Relaxed structures: amorphous Si0.7Al0.3O1.13N0.48 on 4H-SiC

The learned potential PET-MAD made the insulator by melting and quenching. DFT then relaxed each cell, the stacks only partly.

A periodic stack with two interfaces, and hydrogen caps where the channel is cut (Al14C120H24N26O60Si153), relaxed in r2SCAN:
397
Lattice="9.2284 5.328 0 -9.2284 5.328 0 0 0 46.3698" pbc="T T T"
Si -1.517 2.658 0.065
Si 1.59 2.662 0.122
Si -6.102 5.335 0.077
Si -3.059 5.307 0.069
Si 0.03 5.269 0.058
Si 4.641 7.939 0.102
C -1.457 9.709 0.44
C 4.66 4.425 0.537
C -3.032 7.109 0.508
C 0.064 7.077 0.529
C 0.027 1.755 0.612
C -7.625 4.401 0.645
C -4.588 4.397 0.635
C -1.519 4.426 0.713
C 1.584 4.441 0.654
C -6.106 7.097 0.725
C 3.121 7.073 0.684
C 6.186 7.074 0.67
Si -1.52 9.744 2.432
Si 0.001 1.767 2.513
Si -4.612 4.43 2.533
Si 1.548 4.446 2.531
Si 4.622 4.434 2.48
Si -3.062 7.115 2.455
Si 0.006 7.105 2.463
Si 3.08 7.097 2.542
Si 6.158 7.098 2.541
Si 1.547 9.758 2.517
Si -1.535 4.437 2.554
Si -6.141 7.103 2.554
C -1.538 0.888 3.142
C 1.538 0.888 3.142
C -6.152 3.552 3.142
C -3.076 3.552 3.142
C 0 3.552 3.142
C 3.076 3.552 3.142
C 6.152 3.552 3.142
C -4.614 6.216 3.142
C -1.538 6.216 3.142
C 1.538 6.216 3.142
C 4.614 6.216 3.142
C 0 8.88 3.142
Si -1.538 0.888 5.036
Si 1.538 0.888 5.036
Si -6.152 3.552 5.036
Si -3.076 3.552 5.036
Si 0 3.552 5.036
Si 3.076 3.552 5.036
Si 6.152 3.552 5.036
Si -4.614 6.216 5.036
Si -1.538 6.216 5.036
Si 1.538 6.216 5.036
Si 4.614 6.216 5.036
Si 0 8.88 5.036
C -3.076 1.776 5.666
C 0 1.776 5.666
C 3.076 1.776 5.666
C -7.69 4.44 5.666
C -4.614 4.44 5.666
C -1.538 4.44 5.666
C 1.538 4.44 5.666
C 4.614 4.44 5.666
C 7.69 4.44 5.666
C -3.076 7.104 5.666
C 0 7.104 5.666
C 3.076 7.104 5.666
Si -3.076 1.776 7.554
Si 0 1.776 7.554
Si 3.076 1.776 7.554
Si -7.69 4.44 7.554
Si -4.614 4.44 7.554
Si -1.538 4.44 7.554
Si 1.538 4.44 7.554
Si 4.614 4.44 7.554
Si 7.69 4.44 7.554
Si -3.076 7.104 7.554
Si 0 7.104 7.554
Si 3.076 7.104 7.554
C 0 0 8.178
C -4.614 2.664 8.178
C -1.538 2.664 8.178
C 1.538 2.664 8.178
C 4.614 2.664 8.178
C -6.152 5.328 8.178
C -3.076 5.328 8.178
C 0 5.328 8.178
C 3.076 5.328 8.178
C 6.152 5.328 8.178
C -1.538 7.992 8.178
C 1.538 7.992 8.178
Si 0 0 10.071
Si -4.614 2.664 10.071
Si -1.538 2.664 10.071
Si 1.538 2.664 10.071
Si 4.614 2.664 10.071
Si -6.152 5.328 10.071
Si -3.076 5.328 10.071
Si 0 5.328 10.071
Si 3.076 5.328 10.071
Si 6.152 5.328 10.071
Si -1.538 7.992 10.071
Si 1.538 7.992 10.071
C -3.076 1.776 10.702
C 0 1.776 10.702
C 3.076 1.776 10.702
C -7.69 4.44 10.702
C -4.614 4.44 10.702
C -1.538 4.44 10.702
C 1.538 4.44 10.702
C 4.614 4.44 10.702
C 7.69 4.44 10.702
C -3.076 7.104 10.702
C 0 7.104 10.702
C 3.076 7.104 10.702
H -3.076 1.776 11.772
H 0 1.776 11.772
H 3.076 1.776 11.772
H -7.69 4.44 11.772
H -4.614 4.44 11.772
H -1.538 4.44 11.772
H 1.538 4.44 11.772
H 4.614 4.44 11.772
H 7.69 4.44 11.772
H -3.076 7.104 11.772
H 0 7.104 11.772
H 3.076 7.104 11.772
H -3.076 1.776 15.632
H 0 1.776 15.632
H 3.076 1.776 15.632
H -7.69 4.44 15.632
H -4.614 4.44 15.632
H -1.538 4.44 15.632
H 1.538 4.44 15.632
H 4.614 4.44 15.632
H 7.69 4.44 15.632
H -3.076 7.104 15.632
H 0 7.104 15.632
H 3.076 7.104 15.632
C -3.076 1.776 16.702
C 0 1.776 16.702
C 3.076 1.776 16.702
C -7.69 4.44 16.702
C -4.614 4.44 16.702
C -1.538 4.44 16.702
C 1.538 4.44 16.702
C 4.614 4.44 16.702
C 7.69 4.44 16.702
C -3.076 7.104 16.702
C 0 7.104 16.702
C 3.076 7.104 16.702
Si 0 0 17.333
Si -4.614 2.664 17.333
Si -1.538 2.664 17.333
Si 1.538 2.664 17.333
Si 4.614 2.664 17.333
Si -6.152 5.328 17.333
Si -3.076 5.328 17.333
Si 0 5.328 17.333
Si 3.076 5.328 17.333
Si 6.152 5.328 17.333
Si -1.538 7.992 17.333
Si 1.538 7.992 17.333
C 0 0 19.227
C -4.614 2.664 19.227
C -1.538 2.664 19.227
C 1.538 2.664 19.227
C 4.614 2.664 19.227
C -6.152 5.328 19.227
C -3.076 5.328 19.227
C 0 5.328 19.227
C 3.076 5.328 19.227
C 6.152 5.328 19.227
C -1.538 7.992 19.227
C 1.538 7.992 19.227
Si -3.076 1.776 19.85
Si 0 1.776 19.85
Si 3.076 1.776 19.85
Si -7.69 4.44 19.85
Si -4.614 4.44 19.85
Si -1.538 4.44 19.85
Si 1.538 4.44 19.85
Si 4.614 4.44 19.85
Si 7.69 4.44 19.85
Si -3.076 7.104 19.85
Si 0 7.104 19.85
Si 3.076 7.104 19.85
C -3.076 1.776 21.738
C 0 1.776 21.738
C 3.076 1.776 21.738
C -7.69 4.44 21.738
C -4.614 4.44 21.738
C -1.538 4.44 21.738
C 1.538 4.44 21.738
C 4.614 4.44 21.738
C 7.69 4.44 21.738
C -3.076 7.104 21.738
C 0 7.104 21.738
C 3.076 7.104 21.738
Si -1.538 0.888 22.369
Si 1.538 0.888 22.369
Si -6.152 3.552 22.369
Si -3.076 3.552 22.369
Si 0 3.552 22.369
Si 3.076 3.552 22.369
Si 6.152 3.552 22.369
Si -4.614 6.216 22.369
Si -1.538 6.216 22.369
Si 1.538 6.216 22.369
Si 4.614 6.216 22.369
Si 0 8.88 22.369
C -1.538 0.888 24.262
C 1.538 0.888 24.262
C -6.152 3.552 24.262
C -3.076 3.552 24.262
C 0 3.552 24.262
C 3.076 3.552 24.262
C 6.152 3.552 24.262
C -4.614 6.216 24.262
C -1.538 6.216 24.262
C 1.538 6.216 24.262
C 4.614 6.216 24.262
C 0 8.88 24.262
Si -3.079 1.784 24.886
Si -0.029 1.784 24.912
Si 3.07 1.779 24.892
Si -4.626 4.447 24.88
Si 1.53 4.429 24.922
Si 4.609 4.438 24.875
Si 7.685 4.446 24.886
Si -1.543 4.454 24.928
Si -3.077 7.104 24.875
Si -0.01 7.101 24.907
Si 3.07 7.11 24.869
Si 1.531 9.766 24.875
C 4.58 4.447 26.739
C -3.107 7.137 26.748
C 3.022 7.128 26.73
C 1.483 9.776 26.747
C -3.131 1.818 26.752
C -0.112 1.806 26.826
C 3.037 1.788 26.787
C -4.674 4.483 26.758
C 7.646 4.468 26.779
C -0.049 7.119 26.827
C 1.498 4.416 26.87
C -1.583 4.511 26.867
Si 1.468 2.599 27.437
Si -4.692 2.713 27.351
Si 4.592 2.689 27.361
Si -6.23 5.334 27.386
Si 3.058 5.35 27.368
Si 9.169 5.332 27.394
Si -3.176 5.41 27.427
Si 6.102 5.363 27.37
Si -1.604 8.041 27.389
Si 1.504 8.011 27.367
Si -1.673 2.744 27.489
Si -0.009 5.355 27.524
O 1.336 2.204 29.049
O -9.133 5.291 29.039
O -6.476 5.358 29.027
O 3.207 5.539 28.958
O 5.985 5.463 28.975
O -4.46 7.933 28.983
O 1.486 7.973 29.03
O -1.708 8.145 29.018
N -4.646 2.758 29.077
O -2.003 3.065 29.131
N -3.484 5.41 29.183
N 0.237 5.501 29.286
Al 4.606 6.32 29.581
Si -3.411 3.767 29.697
Si -7.82 6.015 29.717
Si 0.723 7.002 30.045
Si -4.114 6.784 30.101
O 2.324 3.77 30.582
Si 0.969 4.612 30.587
Si -1.78 8.327 30.629
O -5.493 6.923 31.001
O -0.258 7.851 31.011
O 7.033 4.488 31.219
O 1.632 6.11 31.178
O -3.837 3.826 31.324
O -7.876 5.864 31.315
N -2.923 7.234 31.259
N 4.777 6.492 31.425
Si 3.233 3.013 31.673
O -0.011 4.08 31.721
Si 4.278 8.079 31.767
O 4.542 3.959 31.898
Si 5.667 5.088 31.901
N 2.808 8.187 32.518
Al 2.535 6.286 32.781
Si -8.328 5.722 32.92
Si -3.045 7.041 33.003
O -0.249 1.523 33.104
N 2.328 3.019 33.131
Al 0.417 3.113 33.103
N 0.208 9.515 33.205
O 6.235 5.446 33.423
O -2.187 5.75 33.435
O -4.592 6.939 33.488
Si 1.362 8.348 33.533
O -2.284 8.254 33.737
N 1.013 6.602 33.857
O 3.798 6.108 33.968
Al -1.468 9.735 33.983
O -3.09 2.578 34.132
Si 3.175 1.894 34.177
Al -0.684 5.827 34.248
N -7.138 5.895 34.166
O -0.614 3.952 34.421
Si 5.296 6.48 34.404
Si -2.009 3.325 35.124
O 1.757 8.553 35.181
O 7.887 5.248 35.472
Al -6.878 4.834 35.637
O -5.179 4.81 35.621
O 3.463 2.463 35.672
Al 1.218 6.963 35.82
O -0.539 6.532 35.91
N 5.36 6.26 36.041
O -2.645 4.454 36.059
O -1.423 2.285 36.283
Si 7.022 6.092 36.51
Si -4.081 4.942 36.767
Al 3.979 5.587 37.089
N -3.638 6.554 37.139
Si -5 7.652 37.142
O -1.992 8.683 37.117
Al -1.765 6.982 37.208
O -7.342 4.693 37.433
N 2.275 6.626 37.402
N 4.564 3.947 37.645
Al -0.481 3.075 37.921
O 0.549 4.475 37.904
O 0.448 1.62 38.018
N -4.691 3.945 38.06
N 6.766 5.661 38.129
O -6.147 6.963 38.077
Si 6.221 4.001 38.187
Al 2.81 8.557 38.325
Si -7.475 6.119 38.392
Si 0.939 5.892 38.601
N -0.513 6.843 38.693
N -2.07 3.124 38.796
Si -2.451 1.534 39.316
Si -3.612 3.649 39.337
N -2.801 8.424 39.602
O 5.17 7.281 39.791
O -7.442 5.592 39.906
Si -1.136 7.893 39.919
O 1.706 5.721 40.059
N 2.213 8.266 40.071
O -1.619 1.129 40.538
N -0.346 9.264 40.496
Si 1.294 9.574 40.694
N -3.838 4.249 40.896
Si 1.955 6.927 41.185
Si -3.199 8.225 41.296
N -1.769 7.136 41.403
Al -4.431 2.562 41.511
Al 7.781 5.095 41.523
Al -3.097 5.7 41.659
O -4.23 7.089 41.811
O 6.274 4.3 42.005
O 0.679 6.802 42.248
N 3.286 7.077 42.289
O 1.567 9.69 42.305
O -3.195 1.972 42.549
O -0.513 0.61 42.687
O -1.6 5.176 42.759
O 2.139 1.389 42.874
Si -0.844 6.899 42.879
Si -8.286 5.598 43.178
Si 3.119 7.018 43.974
Si -2.981 1.772 44.071
Si 2.973 1.766 44.199
Si -1.597 4.448 44.228
N -1.228 7.617 44.322
O 4.337 2.566 44.66
N -1.778 2.799 44.694
O 3.059 5.558 44.712
O 6.28 5.622 44.714
O 4.639 7.669 44.718
O 2.004 7.942 44.728
O -0.162 4.951 44.82
O -2.956 5.146 44.815
O -8.623 5.307 44.754
O -5.976 5.587 44.837
O 1.782 2.657 44.893
Si -1.425 7.882 45.986
Si -9.1 5.302 46.299
Si 6.23 5.313 46.336
Si -4.607 7.962 46.308
Si 3.104 5.326 46.358
Si 1.634 7.968 46.353

A periodic stack with two interfaces, and hydrogen caps where the channel is cut (Al14C120H24N26O60Si153), relaxed in r2SCAN:
397
Lattice="9.2284 5.328 0 -9.2284 5.328 0 0 0 46.7226" pbc="T T T"
Si -1.511 2.684 0.022
Si -6.14 5.256 0.043
Si 1.555 2.667 0.081
Si 1.587 7.957 0.123
Si 0.023 5.317 0.182
C -3.088 7.117 0.515
C 6.172 7.087 0.548
C 0.016 1.758 0.594
C -4.573 4.412 0.577
C 4.644 4.422 0.55
C -6.154 7.062 0.648
C -1.47 9.752 0.589
C -1.534 4.445 0.69
C 1.567 4.439 0.673
C 0.006 7.102 0.669
C 3.102 7.082 0.704
C 1.558 9.738 0.672
Si -0.001 1.765 2.501
Si -4.603 4.431 2.487
Si -1.546 4.439 2.545
Si 1.546 4.442 2.542
Si 4.623 4.436 2.478
Si -6.149 7.096 2.526
Si -3.082 7.111 2.477
Si -0.003 7.111 2.544
Si 3.085 7.1 2.54
Si 6.153 7.099 2.473
Si -1.521 9.765 2.484
Si 1.537 9.764 2.531
C -1.538 0.888 3.142
C 1.538 0.888 3.142
C -6.152 3.552 3.142
C -3.076 3.552 3.142
C 0 3.552 3.142
C 3.076 3.552 3.142
C 6.152 3.552 3.142
C -4.614 6.216 3.142
C -1.538 6.216 3.142
C 1.538 6.216 3.142
C 4.614 6.216 3.142
C 0 8.88 3.142
Si -1.538 0.888 5.036
Si 1.538 0.888 5.036
Si -6.152 3.552 5.036
Si -3.076 3.552 5.036
Si 0 3.552 5.036
Si 3.076 3.552 5.036
Si 6.152 3.552 5.036
Si -4.614 6.216 5.036
Si -1.538 6.216 5.036
Si 1.538 6.216 5.036
Si 4.614 6.216 5.036
Si 0 8.88 5.036
C -3.076 1.776 5.666
C 0 1.776 5.666
C 3.076 1.776 5.666
C -7.69 4.44 5.666
C -4.614 4.44 5.666
C -1.538 4.44 5.666
C 1.538 4.44 5.666
C 4.614 4.44 5.666
C 7.69 4.44 5.666
C -3.076 7.104 5.666
C 0 7.104 5.666
C 3.076 7.104 5.666
Si -3.076 1.776 7.554
Si 0 1.776 7.554
Si 3.076 1.776 7.554
Si -7.69 4.44 7.554
Si -4.614 4.44 7.554
Si -1.538 4.44 7.554
Si 1.538 4.44 7.554
Si 4.614 4.44 7.554
Si 7.69 4.44 7.554
Si -3.076 7.104 7.554
Si 0 7.104 7.554
Si 3.076 7.104 7.554
C 0 0 8.178
C -4.614 2.664 8.178
C -1.538 2.664 8.178
C 1.538 2.664 8.178
C 4.614 2.664 8.178
C -6.152 5.328 8.178
C -3.076 5.328 8.178
C 0 5.328 8.178
C 3.076 5.328 8.178
C 6.152 5.328 8.178
C -1.538 7.992 8.178
C 1.538 7.992 8.178
Si 0 0 10.071
Si -4.614 2.664 10.071
Si -1.538 2.664 10.071
Si 1.538 2.664 10.071
Si 4.614 2.664 10.071
Si -6.152 5.328 10.071
Si -3.076 5.328 10.071
Si 0 5.328 10.071
Si 3.076 5.328 10.071
Si 6.152 5.328 10.071
Si -1.538 7.992 10.071
Si 1.538 7.992 10.071
C -3.076 1.776 10.702
C 0 1.776 10.702
C 3.076 1.776 10.702
C -7.69 4.44 10.702
C -4.614 4.44 10.702
C -1.538 4.44 10.702
C 1.538 4.44 10.702
C 4.614 4.44 10.702
C 7.69 4.44 10.702
C -3.076 7.104 10.702
C 0 7.104 10.702
C 3.076 7.104 10.702
H -3.076 1.776 11.772
H 0 1.776 11.772
H 3.076 1.776 11.772
H -7.69 4.44 11.772
H -4.614 4.44 11.772
H -1.538 4.44 11.772
H 1.538 4.44 11.772
H 4.614 4.44 11.772
H 7.69 4.44 11.772
H -3.076 7.104 11.772
H 0 7.104 11.772
H 3.076 7.104 11.772
H -3.076 1.776 15.632
H 0 1.776 15.632
H 3.076 1.776 15.632
H -7.69 4.44 15.632
H -4.614 4.44 15.632
H -1.538 4.44 15.632
H 1.538 4.44 15.632
H 4.614 4.44 15.632
H 7.69 4.44 15.632
H -3.076 7.104 15.632
H 0 7.104 15.632
H 3.076 7.104 15.632
C -3.076 1.776 16.702
C 0 1.776 16.702
C 3.076 1.776 16.702
C -7.69 4.44 16.702
C -4.614 4.44 16.702
C -1.538 4.44 16.702
C 1.538 4.44 16.702
C 4.614 4.44 16.702
C 7.69 4.44 16.702
C -3.076 7.104 16.702
C 0 7.104 16.702
C 3.076 7.104 16.702
Si 0 0 17.333
Si -4.614 2.664 17.333
Si -1.538 2.664 17.333
Si 1.538 2.664 17.333
Si 4.614 2.664 17.333
Si -6.152 5.328 17.333
Si -3.076 5.328 17.333
Si 0 5.328 17.333
Si 3.076 5.328 17.333
Si 6.152 5.328 17.333
Si -1.538 7.992 17.333
Si 1.538 7.992 17.333
C 0 0 19.227
C -4.614 2.664 19.227
C -1.538 2.664 19.227
C 1.538 2.664 19.227
C 4.614 2.664 19.227
C -6.152 5.328 19.227
C -3.076 5.328 19.227
C 0 5.328 19.227
C 3.076 5.328 19.227
C 6.152 5.328 19.227
C -1.538 7.992 19.227
C 1.538 7.992 19.227
Si -3.076 1.776 19.85
Si 0 1.776 19.85
Si 3.076 1.776 19.85
Si -7.69 4.44 19.85
Si -4.614 4.44 19.85
Si -1.538 4.44 19.85
Si 1.538 4.44 19.85
Si 4.614 4.44 19.85
Si 7.69 4.44 19.85
Si -3.076 7.104 19.85
Si 0 7.104 19.85
Si 3.076 7.104 19.85
C -3.076 1.776 21.738
C 0 1.776 21.738
C 3.076 1.776 21.738
C -7.69 4.44 21.738
C -4.614 4.44 21.738
C -1.538 4.44 21.738
C 1.538 4.44 21.738
C 4.614 4.44 21.738
C 7.69 4.44 21.738
C -3.076 7.104 21.738
C 0 7.104 21.738
C 3.076 7.104 21.738
Si -1.538 0.888 22.369
Si 1.538 0.888 22.369
Si -6.152 3.552 22.369
Si -3.076 3.552 22.369
Si 0 3.552 22.369
Si 3.076 3.552 22.369
Si 6.152 3.552 22.369
Si -4.614 6.216 22.369
Si -1.538 6.216 22.369
Si 1.538 6.216 22.369
Si 4.614 6.216 22.369
Si 0 8.88 22.369
C -1.538 0.888 24.262
C 1.538 0.888 24.262
C -6.152 3.552 24.262
C -3.076 3.552 24.262
C 0 3.552 24.262
C 3.076 3.552 24.262
C 6.152 3.552 24.262
C -4.614 6.216 24.262
C -1.538 6.216 24.262
C 1.538 6.216 24.262
C 4.614 6.216 24.262
C 0 8.88 24.262
Si -3.072 1.774 24.841
Si 0.009 1.772 24.889
Si -7.688 4.439 24.895
Si -4.62 4.446 24.866
Si -1.537 4.445 24.892
Si 4.611 4.446 24.893
Si 7.688 4.438 24.896
Si 1.521 4.454 24.937
Si -6.157 7.099 24.917
Si -3.093 7.11 24.89
Si -0.009 7.108 24.924
Si 3.072 7.103 24.851
C -3.064 1.785 26.695
C -4.641 4.444 26.737
C 3.061 7.114 26.694
C 0.011 1.766 26.778
C 3.037 1.772 26.835
C -1.569 4.453 26.783
C 4.589 4.474 26.79
C 7.668 4.456 26.802
C -3.145 7.123 26.751
C 1.539 9.762 26.792
C 1.476 4.492 26.908
C -0.043 7.149 26.851
Si -4.608 2.662 27.258
Si -1.536 2.665 27.32
Si -3.138 5.343 27.344
Si 6.136 5.364 27.341
Si 3.051 5.386 27.419
Si 1.552 7.992 27.378
Si 0.008 10.615 27.424
Si 1.509 2.694 27.451
Si 4.541 2.697 27.465
Si -6.148 5.297 27.453
Si -1.642 8.02 27.456
Si -0.142 5.412 27.564
N -1.532 2.402 29.041
O -3.16 5.413 28.977
N 4.701 7.766 28.952
O 1.855 7.941 29.009
O -6.006 5.111 29.071
O 6.14 5.476 29.079
O 3.039 5.658 29.064
N -1.987 7.982 29.142
N 0.071 0.067 29.15
N 1.387 2.651 29.221
N 4.346 2.963 29.162
O -0.606 5.655 29.167
Si -0.043 1.739 29.628
Si -3.069 1.86 29.648
Si 3.194 7.204 29.613
Si -2.063 6.356 29.754
Al 5.907 3.733 29.925
Si 2.922 2.813 30.114
Si -6.08 5.219 30.705
Si 0.214 10.092 30.762
O -6.27 6.782 30.99
O -0.271 1.212 31.224
O -7.483 4.539 31.176
O 3.371 7.527 31.173
N -3.106 2.216 31.267
O 3.064 3.932 31.301
N -2.537 6.49 31.401
N -0.721 8.99 31.613
N 5.755 4.249 31.713
N -4.785 4.7 31.729
Si -4.552 2.931 31.932
Al -1.645 1.885 32.31
Si 4.242 3.807 32.437
Al -1.085 7.13 32.366
Si -3.899 6.112 32.464
Si 7.223 4.239 32.572
O -0.43 5.673 32.968
N -4.729 7.546 33.076
O 7.489 5.68 33.299
O 4.647 7.711 33.411
N -1.367 2.92 33.722
O -1.814 8.22 33.674
O 1.107 3.821 33.79
Si -0.467 4.344 33.93
N 3.804 4.691 33.936
O -3.33 5.638 33.977
Al 4.481 6.516 34.598
Si 2.277 4.341 34.715
Al 4.481 2.854 34.816
Al -1.579 1.486 34.919
O -5.249 4.328 35.112
O -0.736 4.921 35.415
Si -4.061 5.37 35.399
O 6.039 6.24 35.448
Si -1.812 8.415 35.375
O -0.77 9.685 35.488
O 2.776 3.058 35.696
O 1.74 5.436 35.734
N 5.873 3.432 35.792
O -5.048 6.637 35.959
N 3.556 7.238 36.022
O -0.503 1.581 36.247
Si -5.98 3.498 36.306
O 1.649 9.029 36.388
N -0.863 7.465 36.496
Al 5.613 5.003 36.686
N -2.956 5.245 36.682
Si -1.219 5.703 36.73
Si 0.089 9.02 36.74
Si 2.768 6.027 36.86
Si 3.091 2.046 36.978
O 3.909 4.918 37.052
O 1.763 1.397 37.538
O -5.285 4.179 37.633
Si 0.095 1.147 37.67
O -0.076 10.158 37.912
Si -3.716 4.453 38.003
O -0.681 5.071 38.096
O 1.879 6.347 38.158
O 3.95 2.563 38.308
O -3.052 3.031 38.349
O 6.182 5.451 38.257
N -0.509 2.129 38.933
O -3.702 5.461 39.282
Al -0.126 4.015 39.368
Si -2.122 2.308 39.474
Si 5.312 5.431 39.608
Si 4.544 2.654 39.786
O 3.712 5.597 39.755
Si 2.106 6.057 39.764
N 5.553 3.836 40.362
N 1.126 4.817 40.422
O -1.658 3.652 40.453
N 6.032 6.716 40.479
O 1.905 7.455 40.505
Si -4.46 5.358 40.732
O -5.519 4.216 40.802
O -5.147 6.856 40.786
Al 2.662 8.47 41.654
O -3.279 5.205 41.835
Si -2.142 4.043 41.982
Si 6.111 3.989 42.075
Si 5.392 6.894 42.093
Al 1.085 4.818 42.3
O 3.843 7.351 42.508
O -1.589 9.654 42.463
O 5.299 5.34 42.562
O -2.837 2.726 42.651
O -3.511 7.922 42.759
O 2.419 3.776 42.902
N -0.815 4.556 42.882
O 1.833 9.302 42.95
O 1.372 6.399 43.148
O -6.885 6.536 43.279
Si 2.711 2.632 43.968
Si -7.441 5.168 44.036
Al 3.035 6.912 44.184
Al -1.32 9.808 44.197
Al 0.22 7.007 44.34
Al -3.123 7.146 44.254
Si -1.375 4.512 44.487
N -1.398 7.945 44.842
N -8.969 5.191 44.878
N -2.788 5.409 44.915
O -4.881 7.789 44.942
O 6.513 5.176 45.038
O -1.391 3.02 45.135
O 3.074 5.407 45.108
O 4.338 7.795 45.064
O 1.678 2.772 45.195
O -6.248 5.085 45.161
O -0.092 5.388 45.216
O 1.583 7.744 45.202
Si -9.137 5.307 46.62
Si 6.233 5.299 46.627
Si 4.592 7.942 46.642
Si 4.537 2.646 46.68
Si -3.05 5.313 46.651
Si 3.1 5.34 46.712
Si -1.493 7.989 46.655
